Relaxed structures from a DFT study of Ni on W's site at the 1/2⟨111⟩ 71° mixed dislocation in W (Im-3m)

They can include metastable forms and reference structures, such as a clean host or a free molecule. Learned potentials proposed many of the starting structures, and made any amorphous part.

The defect in the dipole's cell (NiW608), relaxed in PBEsol with the first 414 atoms held:
609
Lattice="37.532 0 -0.4553 1.2473 31.2353 0.4388 0 0 8.1959" pbc="T T T"
W 36.922 8.81 -0.157
W 25.342 1.913 -0.13
W 33.29 2.059 -0.055
W 29.279 4.149 -0.1
W 21.42 4.219 -0.142
W 37.208 4.397 -0.07
W 25.363 6.362 -0.116
W 33.159 6.452 -0.11
W 17.566 6.561 -0.118
W 29.231 8.595 -0.12
W 21.526 8.669 -0.101
W 17.797 11.057 -0.054
W 37.399 0.061 0.01
W 13.908 8.953 -0.039
W 6.756 9.249 0.12
W 10.371 11.446 0.058
W 6.653 13.708 0.131
W 2.994 11.273 0.212
W 22.564 31.059 0.244
W 3.523 6.744 0.343
W 30.574 30.956 0.372
W 3.838 2.419 0.469
W 34.691 28.949 0.456
W 7.911 0.322 0.568
W 7.907 4.784 0.565
W 15.943 0.062 0.672
W 20.04 2.066 0.737
W 11.978 2.424 0.666
W 35.546 11.012 0.735
W 27.98 1.911 0.811
W 24.043 4.155 0.781
W 31.907 4.207 0.823
W 16.131 4.413 0.751
W 27.957 6.356 0.797
W 20.171 6.474 0.792
W 35.771 6.537 0.798
W 12.288 6.76 0.789
W 24.091 8.611 0.802
W 31.803 8.641 0.783
W 16.423 8.842 0.838
W 20.313 10.959 0.836
W 35.968 2.169 0.872
W 12.826 11.303 0.92
W 16.62 13.393 0.892
W 16.709 17.959 0.935
W 9.076 9.259 1.008
W 9.16 13.718 0.997
W 12.926 15.843 0.955
W 9.161 18.182 1.005
W 5.337 20.39 1.029
W 12.977 20.359 0.983
W 1.452 22.523 1.033
W 16.852 22.491 0.982
W 9.16 22.655 1.008
W 13.052 24.835 1.013
W 5.264 24.85 1.003
W 1.271 26.945 0.972
W 17.036 26.93 1.043
W 9.16 27.111 1.008
W 5.193 29.272 0.968
W 13.122 29.267 1.047
W 5.451 11.428 1.072
W 1.678 13.475 1.123
W 5.385 15.907 1.051
W 1.591 18.018 1.079
W 21.138 28.942 1.104
W 1.912 8.925 1.174
W 25.244 30.956 1.188
W 2.36 4.516 1.311
W 6.277 6.861 1.318
W 33.258 31.059 1.315
W 2.561 0.18 1.399
W 6.558 2.53 1.437
W 37.383 29.07 1.386
W 10.575 0.283 1.526
W 14.682 2.297 1.61
W 10.719 4.663 1.593
W 22.698 1.971 1.667
W 30.627 1.967 1.747
W 26.66 4.128 1.707
W 18.784 4.309 1.671
W 34.549 4.293 1.742
W 22.768 6.404 1.702
W 30.556 6.389 1.712
W 14.949 6.658 1.708
W 26.66 8.584 1.707
W 18.968 8.748 1.732
W 34.368 8.715 1.682
W 11.452 9.096 1.848
W 15.3 11.17 1.795
W 15.421 15.735 1.838
W 7.911 11.514 1.931
W 11.654 13.638 1.864
W 7.902 15.95 1.929
W 11.69 18.141 1.892
W 15.507 20.279 1.878
W 7.886 20.421 1.924
W 4.017 22.598 1.932
W 11.729 22.629 1.912
W 15.649 24.765 1.923
W 7.863 24.883 1.917
W 3.912 27.032 1.891
W 11.777 27.084 1.933
W 7.839 29.327 1.903
W 4.376 9.074 2.019
W 4.16 13.613 1.998
W 4.102 18.114 1.963
W 15.78 29.173 1.978
W 19.877 31.177 2.043
W 0.517 11.131 2.072
W 27.909 30.916 2.146
W 0.861 6.637 2.158
W 35.952 31.177 2.249
W 5.245 0.282 2.342
W 1.129 2.289 2.257
W 5.096 4.655 2.27
W 36.144 26.841 2.329
W 9.261 2.533 2.429
W 13.256 0.18 2.469
W 17.369 2.176 2.541
W 9.531 6.867 2.54
W 25.342 1.913 2.602
W 29.279 4.149 2.632
W 21.42 4.219 2.59
W 13.451 4.529 2.555
W 25.363 6.362 2.616
W 33.159 6.452 2.622
W 17.566 6.561 2.614
W 29.231 8.595 2.612
W 21.526 8.669 2.631
W 36.922 8.81 2.575
W 37.399 0.061 2.742
W 33.29 2.059 2.677
W 37.208 4.397 2.662
W 13.908 8.953 2.693
W 17.797 11.057 2.678
W 14.137 13.515 2.74
W 10.371 11.446 2.79
W 10.42 15.925 2.807
W 14.206 18.062 2.78
W 6.628 18.173 2.849
W 10.435 20.409 2.82
W 6.588 22.644 2.835
W 14.294 22.57 2.815
W 2.66 24.786 2.824
W 10.456 24.877 2.831
W 6.541 27.09 2.815
W 2.529 29.18 2.769
W 10.478 29.326 2.844
W 6.756 9.249 2.852
W 2.994 11.273 2.944
W 6.653 13.708 2.863
W 2.88 15.809 2.904
W 2.798 20.323 2.869
W 14.401 27.02 2.856
W 18.451 29.062 2.905
W 22.564 31.059 2.976
W 3.523 6.744 3.075
W 30.574 30.956 3.104
W 3.838 2.419 3.201
W 34.69 28.949 3.188
W 7.911 0.322 3.3
W 7.907 4.784 3.297
W 15.943 0.062 3.404
W 11.978 2.424 3.398
W 27.98 1.911 3.543
W 20.04 2.066 3.469
W 24.043 4.155 3.513
W 16.131 4.413 3.483
W 27.957 6.356 3.529
W 20.171 6.474 3.524
W 35.771 6.537 3.53
W 12.288 6.76 3.521
W 24.091 8.611 3.534
W 31.803 8.641 3.515
W 35.546 11.012 3.467
W 35.968 2.169 3.604
W 31.907 4.207 3.555
W 16.423 8.842 3.57
W 20.313 10.959 3.568
W 16.62 13.393 3.624
W 9.076 9.259 3.741
W 12.826 11.303 3.652
W 9.16 13.718 3.729
W 12.926 15.843 3.687
W 16.709 17.959 3.667
W 9.161 18.182 3.737
W 12.977 20.359 3.715
W 16.852 22.491 3.714
W 9.16 22.655 3.74
W 13.052 24.835 3.745
W 5.264 24.85 3.735
W 1.271 26.945 3.704
W 9.16 27.111 3.74
W 5.193 29.272 3.7
W 5.451 11.428 3.804
W 5.385 15.907 3.783
W 1.591 18.018 3.811
W 5.337 20.39 3.761
W 1.452 22.523 3.765
W 17.036 26.93 3.775
W 21.138 28.942 3.835
W 13.122 29.267 3.779
W 1.912 8.925 3.906
W 1.678 13.475 3.855
W 25.244 30.956 3.92
W 2.36 4.516 4.043
W 6.277 6.861 4.05
W 33.258 31.059 4.047
W 2.561 0.18 4.131
W 37.383 29.07 4.118
W 6.558 2.53 4.169
W 10.576 0.283 4.258
W 14.682 2.297 4.342
W 10.719 4.663 4.325
W 22.698 1.971 4.399
W 26.66 4.128 4.439
W 18.784 4.309 4.403
W 22.768 6.404 4.434
W 30.556 6.389 4.444
W 14.949 6.658 4.44
W 26.66 8.584 4.439
W 34.368 8.715 4.414
W 30.627 1.967 4.479
W 34.549 4.293 4.474
W 18.968 8.748 4.464
W 15.3 11.17 4.526
W 11.452 9.096 4.58
W 11.655 13.638 4.596
W 15.421 15.735 4.57
W 11.69 18.141 4.624
W 15.507 20.279 4.61
W 11.729 22.629 4.644
W 7.863 24.883 4.649
W 3.912 27.032 4.623
W 7.839 29.327 4.635
W 7.911 11.514 4.663
W 4.16 13.613 4.73
W 7.902 15.95 4.661
W 4.102 18.114 4.695
W 7.886 20.421 4.656
W 4.017 22.598 4.664
W 15.649 24.765 4.655
W 11.777 27.084 4.665
W 15.78 29.173 4.71
W 4.376 9.074 4.751
W 0.517 11.131 4.804
W 19.877 31.177 4.775
W 0.861 6.637 4.89
W 27.908 30.916 4.878
W 1.129 2.289 4.989
W 5.096 4.655 5.002
W 35.952 31.177 4.981
W 5.245 0.282 5.074
W 36.144 26.841 5.061
W 13.256 0.18 5.201
W 9.261 2.533 5.161
W 25.342 1.913 5.334
W 17.369 2.176 5.273
W 21.42 4.219 5.322
W 13.451 4.529 5.287
W 25.363 6.362 5.348
W 17.566 6.561 5.346
W 9.53 6.866 5.272
W 29.231 8.595 5.344
W 36.922 8.81 5.307
W 33.29 2.059 5.409
W 29.279 4.149 5.364
W 37.207 4.397 5.394
W 33.159 6.452 5.354
W 21.526 8.669 5.363
W 13.908 8.953 5.425
W 17.797 11.057 5.41
W 37.399 0.061 5.474
W 10.371 11.446 5.522
W 14.137 13.515 5.472
W 10.42 15.925 5.539
W 14.206 18.062 5.511
W 14.294 22.57 5.547
W 6.541 27.09 5.547
W 2.529 29.18 5.501
W 6.756 9.249 5.584
W 6.653 13.708 5.595
W 2.88 15.809 5.636
W 6.628 18.173 5.581
W 2.798 20.323 5.601
W 10.435 20.409 5.552
W 6.588 22.644 5.567
W 2.66 24.786 5.556
W 10.456 24.877 5.563
W 14.401 27.02 5.588
W 18.451 29.062 5.637
W 10.478 29.326 5.576
W 2.994 11.273 5.676
W 22.564 31.059 5.708
W 3.523 6.744 5.807
W 30.574 30.956 5.836
W 3.838 2.419 5.933
W 34.69 28.949 5.92
W 7.911 0.322 6.032
W 7.907 4.784 6.029
W 15.943 0.062 6.136
W 11.978 2.424 6.13
W 20.04 2.066 6.201
W 24.043 4.155 6.245
W 16.131 4.413 6.215
W 31.803 8.641 6.246
W 35.546 11.012 6.199
W 27.98 1.911 6.275
W 35.968 2.169 6.336
W 31.907 4.207 6.287
W 27.957 6.356 6.261
W 20.171 6.474 6.256
W 35.771 6.537 6.262
W 12.288 6.76 6.253
W 24.091 8.611 6.266
W 16.423 8.842 6.302
W 20.313 10.959 6.3
W 12.826 11.303 6.384
W 16.62 13.393 6.356
W 12.926 15.843 6.419
W 16.709 17.959 6.399
W 12.977 20.359 6.447
W 16.852 22.491 6.446
W 1.271 26.945 6.436
W 5.193 29.272 6.432
W 9.076 9.26 6.472
W 5.451 11.428 6.536
W 9.16 13.718 6.46
W 5.385 15.907 6.515
W 1.591 18.018 6.543
W 9.161 18.182 6.469
W 5.337 20.39 6.493
W 1.452 22.523 6.497
W 9.16 22.655 6.472
W 13.052 24.835 6.477
W 5.264 24.85 6.467
W 17.036 26.93 6.507
W 9.16 27.111 6.472
W 13.122 29.267 6.511
W 1.912 8.925 6.638
W 1.678 13.475 6.587
W 21.138 28.942 6.567
W 25.244 30.956 6.652
W 2.36 4.516 6.775
W 6.277 6.861 6.782
W 33.258 31.059 6.779
W 2.561 0.18 6.863
W 6.558 2.53 6.901
W 37.383 29.07 6.85
W 10.575 0.283 6.99
W 22.698 1.971 7.132
W 14.682 2.297 7.074
W 18.784 4.309 7.135
W 10.719 4.663 7.057
W 34.368 8.715 7.146
W 30.627 1.967 7.211
W 26.66 4.128 7.171
W 34.549 4.293 7.206
W 22.768 6.404 7.166
W 30.556 6.389 7.176
W 14.949 6.658 7.172
W 26.66 8.584 7.171
W 18.968 8.748 7.196
W 11.452 9.096 7.312
W 15.3 11.17 7.259
W 11.654 13.638 7.328
W 15.421 15.735 7.302
W 15.507 20.279 7.342
W 7.911 11.514 7.395
W 7.902 15.95 7.393
W 4.102 18.114 7.427
W 11.69 18.141 7.356
W 7.886 20.421 7.388
W 4.017 22.598 7.396
W 11.729 22.629 7.376
W 15.649 24.765 7.387
W 7.863 24.883 7.381
W 3.912 27.032 7.355
W 11.777 27.084 7.397
W 15.78 29.173 7.442
W 7.839 29.327 7.367
W 4.376 9.074 7.483
W 0.517 11.131 7.536
W 4.16 13.613 7.462
W 19.877 31.177 7.507
W 0.861 6.637 7.622
W 27.909 30.916 7.61
W 1.129 2.289 7.721
W 5.096 4.655 7.734
W 35.952 31.177 7.713
W 5.245 0.282 7.806
W 36.144 26.841 7.793
W 13.256 0.18 7.933
W 9.261 2.532 7.893
W 17.369 2.176 8.005
W 13.451 4.529 8.019
W 9.531 6.866 8.004
W 14.137 13.515 8.204
W 14.206 18.062 8.244
W 2.529 29.18 8.234
W 10.42 15.925 8.271
W 6.628 18.173 8.313
W 2.798 20.323 8.333
W 10.435 20.409 8.284
W 6.588 22.644 8.299
W 14.294 22.57 8.279
W 2.66 24.786 8.288
W 10.456 24.877 8.295
W 14.401 27.02 8.32
W 6.541 27.09 8.279
W 10.478 29.326 8.308
W 2.88 15.809 8.368
W 18.451 29.062 8.369
W 33.021 10.918 -0.154
W 36.725 13.342 -0.214
W 25.386 10.832 -0.106
W 29.19 13.07 -0.135
W 21.615 13.18 -0.065
W 26.284 24.356 0.178
W 22.371 26.709 0.158
W 26.56 28.703 0.285
W 30.723 26.58 0.446
W 35.296 20.108 0.643
W 34.956 24.601 0.556
W 35.43 15.556 0.69
W 31.649 17.635 0.719
W 31.428 22.16 0.695
W 27.934 10.82 0.79
W 24.131 13.1 0.822
W 31.717 13.127 0.751
W 27.918 15.296 0.785
W 24.178 17.609 0.847
Ni 27.909 19.617 0.78
W 20.402 15.506 0.875
W 20.528 20.071 0.918
W 24.387 22.139 0.866
W 20.874 24.58 1.005
W 25.102 26.573 1.119
W 29.26 28.705 1.278
W 29.545 24.364 1.391
W 33.458 26.721 1.404
W 37.802 20.227 1.523
W 33.899 22.313 1.54
W 37.58 24.7 1.461
W 34.228 13.223 1.635
W 37.919 15.685 1.569
W 34.135 17.766 1.592
W 30.346 19.813 1.636
W 22.844 10.882 1.73
W 30.482 10.85 1.685
W 26.66 13.061 1.709
W 30.433 15.335 1.664
W 26.66 17.521 1.717
W 26.757 21.951 1.684
W 19.112 13.281 1.779
W 22.898 15.401 1.757
W 19.204 17.847 1.821
W 23.004 19.937 1.795
W 19.402 22.397 1.875
W 23.533 24.475 1.923
W 19.69 26.825 1.963
W 23.844 28.813 2.048
W 27.912 26.445 2.148
W 31.98 28.819 2.246
W 36.427 22.428 2.417
W 32.293 24.491 2.372
W 36.725 13.342 2.519
W 32.936 15.434 2.542
W 36.624 17.899 2.473
W 32.81 19.967 2.501
W 25.385 10.831 2.626
W 33.021 10.918 2.578
W 29.191 13.069 2.597
W 25.4 15.313 2.64
W 29.152 17.56 2.561
W 25.483 19.787 2.63
W 29.064 21.964 2.59
W 21.615 13.178 2.666
W 17.912 15.621 2.722
W 21.691 17.726 2.704
W 18.026 20.183 2.768
W 21.92 22.285 2.752
W 18.255 24.677 2.831
W 26.283 24.361 2.898
W 22.372 26.709 2.891
W 26.56 28.703 3.017
W 30.72 26.579 3.177
W 34.956 24.601 3.288
W 35.429 15.556 3.421
W 31.652 17.629 3.449
W 35.294 20.108 3.374
W 31.437 22.169 3.432
W 27.934 10.821 3.521
W 31.716 13.127 3.483
W 27.92 15.293 3.517
W 27.915 19.729 3.501
W 24.133 13.102 3.554
W 20.403 15.506 3.607
W 24.172 17.605 3.582
W 24.38 22.14 3.591
W 20.526 20.07 3.651
W 20.874 24.579 3.737
W 25.106 26.571 3.853
W 29.26 28.706 4.01
W 29.531 24.366 4.125
W 33.458 26.721 4.135
W 37.58 24.701 4.193
W 37.919 15.686 4.301
W 34.136 17.766 4.323
W 37.802 20.226 4.255
W 33.902 22.311 4.273
W 30.482 10.851 4.417
W 26.659 13.059 4.441
W 34.227 13.224 4.367
W 30.429 15.343 4.39
W 26.666 17.528 4.446
W 30.358 19.811 4.373
W 26.749 21.971 4.43
W 22.844 10.882 4.462
W 19.112 13.281 4.511
W 22.897 15.398 4.49
W 23.01 19.936 4.521
W 19.205 17.847 4.554
W 19.402 22.396 4.608
W 23.536 24.477 4.654
W 19.69 26.825 4.694
W 23.843 28.812 4.779
W 27.912 26.448 4.881
W 31.98 28.817 4.978
W 36.426 22.428 5.148
W 32.293 24.493 5.106
W 36.623 17.898 5.204
W 32.811 19.965 5.238
W 33.021 10.918 5.31
W 29.192 13.068 5.329
W 36.724 13.342 5.251
W 32.937 15.432 5.274
W 29.162 17.537 5.316
W 29.061 21.981 5.333
W 25.386 10.832 5.357
W 21.616 13.18 5.398
W 25.407 15.326 5.375
W 21.69 17.727 5.437
W 25.461 19.794 5.388
W 17.912 15.621 5.455
W 18.028 20.182 5.501
W 21.919 22.284 5.483
W 26.3 24.359 5.64
W 18.256 24.677 5.563
W 22.371 26.708 5.622
W 26.56 28.703 5.749
W 30.72 26.578 5.908
W 34.956 24.601 6.02
W 35.298 20.108 6.106
W 31.715 13.129 6.214
W 27.917 15.293 6.249
W 35.429 15.556 6.154
W 31.654 17.631 6.18
W 31.435 22.161 6.165
W 27.934 10.821 6.254
W 24.131 13.101 6.285
W 20.403 15.507 6.34
W 24.174 17.604 6.313
W 27.904 19.727 6.26
W 24.377 22.148 6.325
W 20.531 20.071 6.384
W 20.875 24.58 6.469
W 25.105 26.571 6.584
W 29.26 28.705 6.742
W 29.548 24.367 6.867
W 37.58 24.7 6.925
W 33.457 26.722 6.867
W 37.919 15.685 7.034
W 37.803 20.227 6.987
W 33.901 22.313 7.005
W 30.483 10.849 7.149
W 34.228 13.222 7.099
W 30.436 15.33 7.125
W 34.135 17.765 7.056
W 30.336 19.804 7.131
W 22.844 10.882 7.194
W 26.659 13.061 7.173
W 19.112 13.28 7.242
W 22.898 15.4 7.222
W 26.676 17.551 7.201
W 26.747 21.952 7.172
W 19.204 17.848 7.285
W 23.01 19.938 7.259
W 19.402 22.396 7.339
W 23.536 24.476 7.388
W 19.69 26.826 7.427
W 23.843 28.814 7.512
W 27.911 26.445 7.614
W 31.98 28.818 7.71
W 32.296 24.491 7.837
W 36.624 17.898 7.936
W 36.426 22.428 7.88
W 32.936 15.435 8.007
W 29.168 17.53 8.046
W 32.817 19.966 7.965
W 25.403 15.317 8.102
W 25.472 19.796 8.126
W 29.054 21.963 8.079
W 17.912 15.62 8.186
W 21.691 17.727 8.169
W 18.028 20.183 8.233
W 21.922 22.286 8.216
W 18.256 24.677 8.295
